Relaxed structures from a DFT study of Cl at the Σ11 (113)[1-10] symmetric tilt grain boundary in fcc Ir

They can include metastable forms and reference structures, such as a clean host or a free molecule. Learned potentials proposed many of the starting structures, and made any amorphous part.

A periodic cell (1 Cl and 153 Ir atoms), relaxed in r2SCAN with the first 21 atoms held:
154
Lattice="9.5158 -4.5086 0 0 9.0173 0 0 0 25.7641" pbc="T T T"
Ir 7.477 -2.276 0
Ir 0.68 2.233 0
Ir 3.399 2.233 0
Ir 6.117 2.233 0
Ir 8.836 2.233 0
Ir 2.039 6.741 0
Ir 4.758 6.741 0
Ir 2.039 0.203 1.291
Ir 4.758 0.203 1.291
Ir 7.477 0.203 1.291
Ir 0.68 4.712 1.291
Ir 3.399 4.712 1.291
Ir 6.117 4.712 1.291
Ir 8.836 4.712 1.291
Ir 2.039 0.203 24.473
Ir 4.758 0.203 24.473
Ir 7.477 0.203 24.473
Ir 0.68 4.712 24.473
Ir 3.399 4.712 24.473
Ir 6.117 4.712 24.473
Ir 8.836 4.712 24.473
Ir 6.121 -1.834 2.344
Ir 8.838 -1.836 2.34
Ir 2.041 2.673 2.341
Ir 4.762 2.673 2.339
Ir 7.478 2.674 2.344
Ir 0.681 7.182 2.34
Ir 3.401 7.182 2.34
Ir 0.679 0.628 3.552
Ir 3.397 0.628 3.553
Ir 6.114 0.628 3.553
Ir 8.834 0.629 3.555
Ir 2.039 5.137 3.557
Ir 4.758 5.137 3.555
Ir 7.478 5.136 3.552
Ir 4.756 -1.428 4.69
Ir 7.483 -1.427 4.702
Ir 0.68 3.081 4.69
Ir 3.396 3.081 4.69
Ir 6.109 3.082 4.702
Ir 8.836 3.081 4.69
Ir 2.038 7.591 4.693
Ir 8.842 -3.469 5.857
Ir 2.04 1.04 5.862
Ir 4.753 1.038 5.856
Ir 7.476 1.04 5.859
Ir 0.682 5.546 5.86
Ir 3.398 5.546 5.861
Ir 6.121 5.549 5.859
Ir 3.396 -1.01 7.008
Ir 6.112 -1.005 7.004
Ir 8.828 -1.007 7.005
Ir 2.037 3.503 7.024
Ir 4.763 3.501 7.003
Ir 7.479 3.505 7.002
Ir 0.68 8.008 7.008
Ir 7.486 -3.056 8.182
Ir 0.686 1.462 8.184
Ir 3.394 1.463 8.184
Ir 6.11 1.453 8.181
Ir 8.834 1.455 8.176
Ir 2.041 5.96 8.209
Ir 4.762 5.963 8.177
Ir 2.041 -0.598 9.324
Ir 4.762 -0.59 9.31
Ir 7.476 -0.597 9.308
Ir 0.675 3.9 9.307
Ir 3.406 3.9 9.307
Ir 6.121 3.911 9.308
Ir 8.835 3.918 9.31
Ir 6.132 -2.645 10.529
Ir 8.862 -2.623 10.538
Ir 2.038 1.877 10.546
Ir 4.73 1.885 10.536
Ir 7.461 1.863 10.528
Ir 0.62 6.407 10.473
Ir 3.456 6.408 10.472
Ir 0.655 -0.16 11.585
Ir 3.423 -0.161 11.586
Ir 6.126 -0.17 11.584
Ir 8.8 -0.185 11.589
Ir 4.793 4.325 11.587
Ir 7.468 4.338 11.585
Cl 2.041 4.778 12.011
Ir 4.761 -2.23 12.869
Ir 7.473 -2.239 12.886
Ir 0.65 2.213 12.899
Ir 3.434 2.213 12.899
Ir 6.126 2.269 12.884
Ir 8.838 2.278 12.87
Ir 2.041 6.933 12.862
Ir 0.666 -0.224 14.186
Ir 3.418 -0.224 14.185
Ir 6.122 -0.217 14.176
Ir 8.846 -0.229 14.163
Ir 2.041 4.181 14.2
Ir 4.753 4.278 14.162
Ir 7.476 4.292 14.176
Ir 6.117 -2.684 15.22
Ir 8.829 -2.675 15.243
Ir 2.039 1.794 15.233
Ir 4.766 1.833 15.243
Ir 7.478 1.824 15.219
Ir 0.676 6.331 15.228
Ir 3.403 6.33 15.228
Ir 2.041 -0.639 16.441
Ir 4.765 -0.632 16.443
Ir 7.476 -0.629 16.445
Ir 6.119 3.879 16.446
Ir 8.832 3.877 16.443
Ir 0.679 3.875 16.453
Ir 3.403 3.875 16.454
Ir 7.476 -3.086 17.582
Ir 0.679 1.42 17.586
Ir 3.4 1.419 17.585
Ir 6.119 1.422 17.581
Ir 8.839 1.421 17.576
Ir 2.039 5.928 17.574
Ir 4.757 5.929 17.577
Ir 3.399 -1.039 18.749
Ir 0.681 7.979 18.748
Ir 6.118 -1.038 18.751
Ir 8.835 -1.038 18.755
Ir 2.04 3.469 18.755
Ir 4.76 3.471 18.754
Ir 7.477 3.47 18.751
Ir 8.836 -3.492 19.902
Ir 2.041 1.015 19.902
Ir 4.761 1.016 19.902
Ir 7.481 1.016 19.9
Ir 0.683 5.526 19.9
Ir 3.399 5.526 19.901
Ir 6.117 5.524 19.899
Ir 4.761 -1.446 21.071
Ir 7.478 -1.446 21.074
Ir 0.682 3.062 21.073
Ir 3.402 3.063 21.072
Ir 6.12 3.063 21.074
Ir 8.838 3.063 21.07
Ir 2.041 7.572 21.073
Ir 0.68 0.613 22.208
Ir 3.4 0.613 22.209
Ir 6.118 0.613 22.209
Ir 8.837 0.613 22.208
Ir 2.04 5.121 22.207
Ir 4.759 5.122 22.208
Ir 7.478 5.122 22.209
Ir 6.12 -1.842 23.424
Ir 8.839 -1.841 23.423
Ir 2.042 2.667 23.424
Ir 4.76 2.667 23.423
Ir 7.479 2.667 23.424
Ir 0.681 7.176 23.422
Ir 3.402 7.176 23.423

A periodic cell (1 Cl and 153 Ir atoms), relaxed in r2SCAN with the first 21 atoms held:
154
Lattice="9.5158 -4.5086 0 0 9.0173 0 0 0 25.7641" pbc="T T T"
Ir 7.477 -2.276 0
Ir 0.68 2.233 0
Ir 3.399 2.233 0
Ir 6.117 2.233 0
Ir 8.836 2.233 0
Ir 2.039 6.741 0
Ir 4.758 6.741 0
Ir 2.039 0.203 1.291
Ir 4.758 0.203 1.291
Ir 7.477 0.203 1.291
Ir 0.68 4.712 1.291
Ir 3.399 4.712 1.291
Ir 6.117 4.712 1.291
Ir 8.836 4.712 1.291
Ir 2.039 0.203 24.473
Ir 4.758 0.203 24.473
Ir 7.477 0.203 24.473
Ir 0.68 4.712 24.473
Ir 3.399 4.712 24.473
Ir 6.117 4.712 24.473
Ir 8.836 4.712 24.473
Ir 6.121 -1.838 2.342
Ir 8.839 -1.839 2.341
Ir 2.041 2.671 2.339
Ir 4.76 2.671 2.34
Ir 7.478 2.671 2.341
Ir 0.681 7.179 2.341
Ir 3.4 7.179 2.342
Ir 0.678 0.622 3.553
Ir 3.397 0.621 3.553
Ir 6.118 0.621 3.551
Ir 8.836 0.621 3.553
Ir 2.039 5.13 3.555
Ir 4.756 5.131 3.554
Ir 7.475 5.131 3.553
Ir 4.759 -1.436 4.688
Ir 7.479 -1.435 4.689
Ir 0.68 3.075 4.689
Ir 3.399 3.072 4.692
Ir 6.116 3.075 4.69
Ir 8.833 3.072 4.689
Ir 2.038 7.58 4.688
Ir 8.842 -3.48 5.865
Ir 2.04 1.028 5.854
Ir 4.758 1.028 5.854
Ir 7.474 1.03 5.865
Ir 0.68 5.538 5.86
Ir 3.4 5.535 5.864
Ir 6.12 5.536 5.86
Ir 3.398 -1.023 7.008
Ir 6.115 -1.022 7.003
Ir 8.835 -1.018 7.009
Ir 2.04 3.489 7.012
Ir 4.756 3.489 7.012
Ir 7.477 3.491 7.008
Ir 0.681 7.996 7.003
Ir 7.479 -3.069 8.178
Ir 0.673 1.44 8.165
Ir 3.398 1.438 8.169
Ir 6.126 1.44 8.165
Ir 8.837 1.439 8.178
Ir 2.038 5.947 8.181
Ir 4.761 5.948 8.181
Ir 2.036 -0.619 9.302
Ir 4.766 -0.618 9.302
Ir 7.475 -0.622 9.322
Ir 0.683 3.9 9.323
Ir 3.401 3.877 9.347
Ir 6.117 3.9 9.322
Ir 8.842 3.886 9.322
Ir 6.124 -2.651 10.527
Ir 8.83 -2.657 10.525
Ir 1.993 1.862 10.466
Ir 4.803 1.862 10.466
Ir 7.481 1.852 10.525
Ir 3.397 6.341 10.542
Ir 0.671 6.366 10.526
Ir 3.399 -0.245 11.533
Ir 0.687 -0.18 11.586
Ir 6.11 -0.18 11.585
Ir 8.835 -0.194 11.589
Ir 2.039 4.328 11.599
Ir 4.758 4.329 11.6
Ir 7.478 4.315 11.589
Ir 4.789 -2.245 12.88
Ir 7.491 -2.231 12.88
Cl 3.401 1.641 12.891
Ir 0.639 2.291 12.88
Ir 6.162 2.29 12.879
Ir 8.826 2.278 12.88
Ir 2.012 6.771 12.88
Ir 3.401 -0.256 14.23
Ir 0.69 -0.185 14.178
Ir 6.113 -0.184 14.177
Ir 8.837 -0.198 14.175
Ir 2.042 4.323 14.163
Ir 4.76 4.324 14.163
Ir 7.481 4.311 14.174
Ir 6.125 -2.654 15.236
Ir 8.83 -2.66 15.237
Ir 7.482 1.85 15.237
Ir 3.4 6.336 15.219
Ir 0.673 6.362 15.235
Ir 1.994 1.86 15.296
Ir 4.804 1.859 15.297
Ir 7.475 -0.624 16.442
Ir 0.682 3.898 16.441
Ir 3.4 3.874 16.417
Ir 6.118 3.898 16.441
Ir 8.841 3.885 16.44
Ir 2.035 -0.62 16.462
Ir 4.765 -0.622 16.462
Ir 7.478 -3.072 17.584
Ir 0.672 1.438 17.597
Ir 3.399 1.435 17.594
Ir 6.124 1.438 17.597
Ir 8.835 1.437 17.584
Ir 2.037 5.945 17.581
Ir 4.76 5.944 17.581
Ir 3.399 -1.026 18.756
Ir 6.116 -1.024 18.761
Ir 8.836 -1.019 18.755
Ir 2.041 3.487 18.752
Ir 4.757 3.488 18.752
Ir 7.478 3.489 18.756
Ir 0.682 7.992 18.76
Ir 8.841 -3.481 19.897
Ir 2.04 1.025 19.909
Ir 4.759 1.026 19.909
Ir 7.474 1.027 19.899
Ir 0.68 5.536 19.903
Ir 3.4 5.534 19.9
Ir 6.12 5.535 19.902
Ir 4.761 -1.439 21.075
Ir 7.482 -1.438 21.074
Ir 0.683 3.073 21.074
Ir 3.401 3.07 21.072
Ir 6.119 3.073 21.074
Ir 8.835 3.071 21.075
Ir 2.04 7.578 21.076
Ir 0.679 0.619 22.211
Ir 3.399 0.62 22.21
Ir 6.12 0.62 22.211
Ir 8.837 0.62 22.21
Ir 2.041 5.128 22.208
Ir 4.757 5.129 22.209
Ir 7.476 5.128 22.211
Ir 6.121 -1.838 23.421
Ir 8.839 -1.838 23.423
Ir 2.041 2.671 23.424
Ir 4.76 2.67 23.424
Ir 7.477 2.671 23.423
Ir 0.68 7.179 23.423
Ir 3.401 7.179 23.422

A periodic cell (1 Cl and 153 Ir atoms), relaxed in r2SCAN with the first 21 atoms held:
154
Lattice="9.5158 -4.5086 0 0 9.0173 0 0 0 25.7641" pbc="T T T"
Ir 7.477 -2.276 0
Ir 0.68 2.233 0
Ir 3.399 2.233 0
Ir 6.117 2.233 0
Ir 8.836 2.233 0
Ir 2.039 6.741 0
Ir 4.758 6.741 0
Ir 2.039 0.203 1.291
Ir 4.758 0.203 1.291
Ir 7.477 0.203 1.291
Ir 0.68 4.712 1.291
Ir 3.399 4.712 1.291
Ir 6.117 4.712 1.291
Ir 8.836 4.712 1.291
Ir 2.039 0.203 24.473
Ir 4.758 0.203 24.473
Ir 7.477 0.203 24.473
Ir 0.68 4.712 24.473
Ir 3.399 4.712 24.473
Ir 6.117 4.712 24.473
Ir 8.836 4.712 24.473
Ir 6.12 -1.839 2.338
Ir 8.84 -1.838 2.34
Ir 2.042 2.668 2.34
Ir 4.76 2.67 2.341
Ir 7.478 2.669 2.338
Ir 0.682 7.177 2.338
Ir 3.401 7.177 2.339
Ir 0.679 0.62 3.553
Ir 3.397 0.619 3.554
Ir 6.109 0.619 3.56
Ir 8.837 0.617 3.553
Ir 2.039 5.126 3.555
Ir 4.756 5.126 3.553
Ir 7.484 5.127 3.561
Ir 4.755 -1.44 4.684
Ir 7.475 -1.437 4.688
Ir 0.681 3.07 4.694
Ir 3.397 3.071 4.694
Ir 6.117 3.071 4.688
Ir 8.838 3.068 4.684
Ir 2.038 7.577 4.691
Ir 8.834 -3.485 5.854
Ir 2.041 1.027 5.865
Ir 4.762 1.024 5.855
Ir 7.48 1.025 5.856
Ir 0.68 5.531 5.859
Ir 3.4 5.53 5.86
Ir 6.117 5.534 5.856
Ir 3.394 -1.023 7.006
Ir 6.114 -1.035 7.007
Ir 8.838 -1.027 7.012
Ir 2.038 3.477 7.038
Ir 4.753 3.482 7.012
Ir 7.478 3.474 7.007
Ir 0.682 7.993 7.005
Ir 7.479 -3.071 8.172
Ir 0.686 1.439 8.186
Ir 3.394 1.439 8.186
Ir 6.117 1.438 8.172
Ir 8.837 1.439 8.175
Ir 2.041 5.931 8.182
Ir 4.758 5.948 8.176
Ir 2.04 -0.643 9.285
Ir 4.746 -0.6 9.295
Ir 7.479 -0.617 9.312
Ir 0.685 3.882 9.325
Ir 3.395 3.881 9.325
Ir 6.118 3.891 9.312
Ir 8.85 3.908 9.296
Ir 6.102 -2.669 10.532
Ir 8.774 -2.66 10.494
Ir 4.817 1.849 10.494
Ir 7.487 1.841 10.533
Ir 0.664 6.345 10.529
Ir 3.411 6.344 10.529
Cl 2.04 1.588 11.269
Ir 0.622 -0.257 11.586
Ir 3.455 -0.259 11.585
Ir 6.121 -0.206 11.582
Ir 8.844 -0.216 11.57
Ir 4.749 4.293 11.571
Ir 7.472 4.303 11.582
Ir 2.038 4.366 11.585
Ir 4.77 -2.237 12.89
Ir 7.469 -2.219 12.888
Ir 6.13 2.287 12.889
Ir 8.829 2.269 12.892
Ir 2.042 6.791 12.903
Ir 0.589 2.325 12.95
Ir 3.495 2.324 12.951
Ir 0.681 -0.195 14.177
Ir 3.402 -0.194 14.177
Ir 6.119 -0.19 14.175
Ir 8.832 -0.188 14.176
Ir 2.041 4.33 14.185
Ir 4.768 4.32 14.176
Ir 7.48 4.319 14.174
Ir 6.121 -2.654 15.235
Ir 2.04 1.845 15.243
Ir 7.475 1.855 15.235
Ir 0.678 6.354 15.232
Ir 3.401 6.355 15.231
Ir 8.828 -2.668 15.26
Ir 4.769 1.841 15.26
Ir 2.041 -0.613 16.444
Ir 4.761 -0.611 16.448
Ir 7.481 -0.603 16.449
Ir 0.682 3.897 16.449
Ir 3.399 3.898 16.449
Ir 6.116 3.906 16.448
Ir 8.834 3.898 16.447
Ir 7.473 -3.06 17.589
Ir 0.679 1.444 17.586
Ir 3.401 1.444 17.585
Ir 6.123 1.449 17.59
Ir 8.837 1.447 17.584
Ir 2.039 5.956 17.584
Ir 4.759 5.955 17.584
Ir 3.399 -1.018 18.754
Ir 6.118 -1.017 18.753
Ir 8.837 -1.019 18.755
Ir 2.04 3.491 18.753
Ir 4.759 3.491 18.754
Ir 7.478 3.491 18.753
Ir 0.681 7.998 18.753
Ir 8.838 -3.479 19.904
Ir 2.041 1.032 19.903
Ir 4.76 1.03 19.904
Ir 7.479 1.03 19.908
Ir 0.682 5.54 19.903
Ir 3.4 5.541 19.903
Ir 6.118 5.539 19.906
Ir 4.76 -1.434 21.074
Ir 7.479 -1.434 21.073
Ir 0.682 3.075 21.073
Ir 3.4 3.075 21.072
Ir 6.12 3.075 21.074
Ir 8.839 3.075 21.073
Ir 2.041 7.585 21.072
Ir 0.68 0.622 22.21
Ir 3.399 0.622 22.21
Ir 6.118 0.622 22.21
Ir 8.838 0.622 22.21
Ir 2.039 5.131 22.209
Ir 4.758 5.131 22.21
Ir 7.477 5.13 22.21
Ir 6.12 -1.838 23.424
Ir 8.839 -1.837 23.424
Ir 2.042 2.671 23.424
Ir 4.759 2.671 23.424
Ir 7.478 2.672 23.424
Ir 0.682 7.18 23.423
Ir 3.4 7.181 23.422

A periodic cell (1 Cl and 153 Ir atoms), relaxed in r2SCAN with the first 21 atoms held:
154
Lattice="9.5158 -4.5086 0 0 9.0173 0 0 0 25.7641" pbc="T T T"
Ir 7.477 -2.276 0
Ir 0.68 2.233 0
Ir 3.399 2.233 0
Ir 6.117 2.233 0
Ir 8.836 2.233 0
Ir 2.039 6.741 0
Ir 4.758 6.741 0
Ir 2.039 0.203 1.291
Ir 4.758 0.203 1.291
Ir 7.477 0.203 1.291
Ir 0.68 4.712 1.291
Ir 3.399 4.712 1.291
Ir 6.117 4.712 1.291
Ir 8.836 4.712 1.291
Ir 2.039 0.203 24.473
Ir 4.758 0.203 24.473
Ir 7.477 0.203 24.473
Ir 0.68 4.712 24.473
Ir 3.399 4.712 24.473
Ir 6.117 4.712 24.473
Ir 8.836 4.712 24.473
Ir 6.12 -1.839 2.342
Ir 8.841 -1.837 2.349
Ir 2.042 2.67 2.34
Ir 4.763 2.669 2.337
Ir 7.481 2.669 2.337
Ir 0.683 7.181 2.342
Ir 3.402 7.178 2.342
Ir 0.676 0.621 3.554
Ir 3.395 0.615 3.553
Ir 6.115 0.622 3.551
Ir 8.829 0.625 3.555
Ir 2.034 5.129 3.555
Ir 4.753 5.128 3.557
Ir 7.472 5.131 3.556
Ir 4.755 -1.438 4.692
Ir 7.47 -1.433 4.696
Ir 0.668 3.073 4.68
Ir 3.39 3.07 4.676
Ir 6.114 3.074 4.695
Ir 8.829 3.077 4.692
Ir 2.032 7.582 4.691
Ir 8.845 -3.485 5.869
Ir 2.041 1.031 5.863
Ir 4.762 1.016 5.855
Ir 7.479 1.03 5.865
Ir 0.67 5.539 5.86
Ir 3.385 5.544 5.875
Ir 6.128 5.541 5.857
Ir 4.749 3.439 6.942
Ir 3.386 -1.021 7.006
Ir 6.116 -1.027 7.017
Ir 8.834 -1.02 7.02
Ir 1.988 3.48 6.982
Ir 7.484 3.488 7.01
Ir 0.671 8.008 7.017
Ir 7.495 -3.057 8.188
Ir 3.384 1.392 8.19
Ir 6.114 1.438 8.193
Ir 8.839 1.44 8.192
Ir 0.697 1.457 8.208
Ir 1.995 5.973 8.176
Ir 4.749 6.033 8.187
Cl 3.895 4.021 9.027
Ir 2.053 -0.615 9.334
Ir 4.78 -0.605 9.341
Ir 7.476 -0.618 9.334
Ir 0.683 3.893 9.33
Ir 8.844 3.894 9.334
Ir 6.214 3.867 9.374
Ir 8.845 -2.66 10.548
Ir 0.706 6.323 10.543
Ir 6.109 -2.679 10.561
Ir 4.776 1.802 10.583
Ir 7.498 1.832 10.552
Ir 2.039 1.852 10.551
Ir 3.39 6.393 10.604
Ir 0.69 -0.206 11.601
Ir 3.402 -0.177 11.609
Ir 6.134 -0.209 11.612
Ir 8.845 -0.205 11.601
Ir 2.069 4.308 11.582
Ir 4.76 4.322 11.641
Ir 7.497 4.311 11.618
Ir 4.768 -2.217 12.907
Ir 7.484 -2.223 12.888
Ir 0.684 2.279 12.891
Ir 3.399 2.285 12.857
Ir 6.136 2.276 12.896
Ir 8.855 2.285 12.886
Ir 2.045 6.788 12.897
Ir 0.687 -0.201 14.182
Ir 3.405 -0.204 14.184
Ir 6.127 -0.2 14.188
Ir 8.847 -0.203 14.181
Ir 2.046 4.3 14.176
Ir 4.762 4.303 14.188
Ir 7.486 4.307 14.186
Ir 6.124 -2.669 15.239
Ir 8.842 -2.669 15.233
Ir 2.042 1.84 15.229
Ir 4.764 1.84 15.232
Ir 7.485 1.839 15.233
Ir 0.684 6.348 15.235
Ir 3.401 6.35 15.235
Ir 2.044 -0.618 16.447
Ir 4.763 -0.617 16.447
Ir 7.483 -0.617 16.448
Ir 0.684 3.892 16.448
Ir 3.402 3.896 16.432
Ir 6.123 3.89 16.447
Ir 8.843 3.891 16.45
Ir 7.482 -3.07 17.584
Ir 0.684 1.44 17.582
Ir 3.401 1.442 17.582
Ir 6.121 1.44 17.583
Ir 8.839 1.438 17.586
Ir 2.042 5.948 17.585
Ir 4.762 5.948 17.584
Ir 4.758 3.485 18.75
Ir 3.403 -1.024 18.753
Ir 6.121 -1.025 18.754
Ir 8.84 -1.024 18.753
Ir 2.043 3.484 18.752
Ir 7.48 3.484 18.756
Ir 0.684 7.993 18.755
Ir 8.842 -3.483 19.903
Ir 2.043 1.026 19.902
Ir 4.761 1.027 19.902
Ir 7.48 1.027 19.902
Ir 0.684 5.534 19.904
Ir 3.403 5.535 19.902
Ir 6.121 5.534 19.902
Ir 4.762 -1.437 21.074
Ir 7.481 -1.437 21.073
Ir 0.683 3.071 21.075
Ir 3.403 3.072 21.072
Ir 6.122 3.071 21.074
Ir 8.841 3.071 21.073
Ir 2.043 7.58 21.073
Ir 0.682 0.62 22.21
Ir 3.401 0.62 22.209
Ir 6.12 0.62 22.208
Ir 8.838 0.62 22.209
Ir 2.042 5.128 22.209
Ir 4.76 5.128 22.208
Ir 7.479 5.128 22.209
Ir 6.119 -1.838 23.422
Ir 8.838 -1.839 23.423
Ir 2.042 2.67 23.423
Ir 4.76 2.67 23.424
Ir 7.479 2.67 23.424
Ir 0.681 7.178 23.424
Ir 3.401 7.178 23.424

A periodic cell (1 Cl and 154 Ir atoms), relaxed in r2SCAN with the first 21 atoms held:
155
Lattice="9.5158 -4.5086 0 0 9.0173 0 0 0 25.7641" pbc="T T T"
Ir 7.477 -2.276 0
Ir 0.68 2.233 0
Ir 3.399 2.233 0
Ir 6.117 2.233 0
Ir 8.836 2.233 0
Ir 2.039 6.741 0
Ir 4.758 6.741 0
Ir 2.039 0.203 1.291
Ir 4.758 0.203 1.291
Ir 7.477 0.203 1.291
Ir 0.68 4.712 1.291
Ir 3.399 4.712 1.291
Ir 6.117 4.712 1.291
Ir 8.836 4.712 1.291
Ir 2.039 0.203 24.473
Ir 4.758 0.203 24.473
Ir 7.477 0.203 24.473
Ir 0.68 4.712 24.473
Ir 3.399 4.712 24.473
Ir 6.117 4.712 24.473
Ir 8.836 4.712 24.473
Ir 6.121 -1.839 2.332
Ir 8.84 -1.837 2.335
Ir 2.04 2.672 2.335
Ir 4.759 2.669 2.332
Ir 7.48 2.67 2.333
Ir 0.682 7.18 2.335
Ir 3.399 7.179 2.332
Ir 0.678 0.625 3.546
Ir 3.395 0.625 3.544
Ir 6.115 0.622 3.543
Ir 8.836 0.624 3.547
Ir 2.038 5.133 3.548
Ir 4.758 5.13 3.543
Ir 7.478 5.134 3.544
Ir 4.754 -1.436 4.664
Ir 7.477 -1.433 4.68
Ir 0.678 3.077 4.685
Ir 3.396 3.076 4.68
Ir 6.12 3.072 4.664
Ir 8.837 3.076 4.678
Ir 2.037 7.585 4.678
Ir 8.84 -3.477 5.847
Ir 2.037 1.03 5.847
Ir 4.757 1.031 5.84
Ir 7.479 1.032 5.843
Ir 0.681 5.538 5.847
Ir 3.398 5.54 5.843
Ir 6.12 5.541 5.842
Ir 3.396 -1.016 6.983
Ir 6.103 -1.018 6.974
Ir 8.831 -1.019 7.003
Ir 2.042 3.49 7.001
Ir 4.771 3.491 6.972
Ir 7.476 3.493 6.983
Ir 0.677 7.999 6.995
Ir 7.476 -3.06 8.155
Ir 0.681 1.437 8.174
Ir 3.399 1.448 8.154
Ir 8.837 1.442 8.164
Ir 6.116 1.452 8.151
Ir 2.039 5.95 8.164
Ir 4.759 5.96 8.152
Ir 2.048 -0.623 9.289
Ir 4.754 -0.597 9.281
Ir 7.444 -0.614 9.262
Ir 0.681 3.868 9.296
Ir 3.432 3.893 9.262
Ir 6.122 3.911 9.281
Ir 8.829 3.887 9.29
Ir 6.135 -2.652 10.513
Ir 8.837 -2.669 10.521
Ir 2.035 1.842 10.52
Ir 4.738 1.857 10.512
Ir 7.421 1.904 10.482
Ir 0.678 6.306 10.48
Ir 3.451 6.415 10.482
Ir 8.609 -0.133 11.487
Ir 2.267 4.379 11.487
Ir 0.679 8.676 11.512
Ir 3.398 -0.188 11.577
Ir 6.054 -0.18 11.576
Ir 4.821 4.328 11.575
Ir 7.475 4.32 11.576
Ir 7.463 -2.27 12.881
Ir 4.769 -2.222 12.881
Ir 0.683 1.718 12.883
Ir 3.419 2.24 12.88
Ir 6.111 2.288 12.881
Ir 8.81 2.304 12.879
Cl 0.681 3.854 12.881
Ir 2.069 6.813 12.881
Ir 3.402 -0.19 14.187
Ir 6.056 -0.181 14.189
Ir 4.823 4.327 14.188
Ir 7.479 4.318 14.187
Ir 8.611 -0.133 14.276
Ir 2.267 4.375 14.276
Ir 0.683 8.674 14.252
Ir 6.136 -2.653 15.25
Ir 8.839 -2.669 15.242
Ir 2.037 1.838 15.244
Ir 4.74 1.856 15.25
Ir 7.424 1.903 15.281
Ir 0.679 6.304 15.284
Ir 3.453 6.412 15.281
Ir 2.048 -0.622 16.474
Ir 4.755 -0.598 16.483
Ir 7.445 -0.614 16.502
Ir 0.681 3.869 16.467
Ir 3.433 3.894 16.502
Ir 6.122 3.911 16.482
Ir 8.829 3.887 16.475
Ir 7.476 -3.06 17.609
Ir 0.68 1.436 17.589
Ir 3.399 1.447 17.609
Ir 8.837 1.441 17.6
Ir 6.116 1.451 17.611
Ir 2.039 5.95 17.599
Ir 4.759 5.96 17.612
Ir 3.398 -1.017 18.782
Ir 6.106 -1.018 18.791
Ir 8.833 -1.02 18.762
Ir 2.043 3.49 18.762
Ir 4.772 3.49 18.791
Ir 7.479 3.492 18.78
Ir 0.681 7.998 18.768
Ir 8.841 -3.478 19.916
Ir 2.038 1.031 19.916
Ir 4.758 1.03 19.923
Ir 7.479 1.032 19.921
Ir 0.681 5.538 19.916
Ir 3.399 5.54 19.92
Ir 6.12 5.539 19.922
Ir 4.757 -1.437 21.1
Ir 7.481 -1.434 21.084
Ir 0.682 3.075 21.079
Ir 3.399 3.074 21.083
Ir 6.123 3.071 21.1
Ir 8.839 3.075 21.087
Ir 2.039 7.584 21.086
Ir 0.68 0.624 22.218
Ir 3.397 0.623 22.22
Ir 6.117 0.62 22.22
Ir 8.838 0.623 22.216
Ir 2.039 5.131 22.216
Ir 4.759 5.13 22.22
Ir 7.48 5.132 22.22
Ir 6.121 -1.838 23.432
Ir 8.839 -1.837 23.429
Ir 2.04 2.672 23.429
Ir 4.758 2.67 23.432
Ir 7.481 2.671 23.432
Ir 0.682 7.18 23.429
Ir 3.4 7.179 23.432
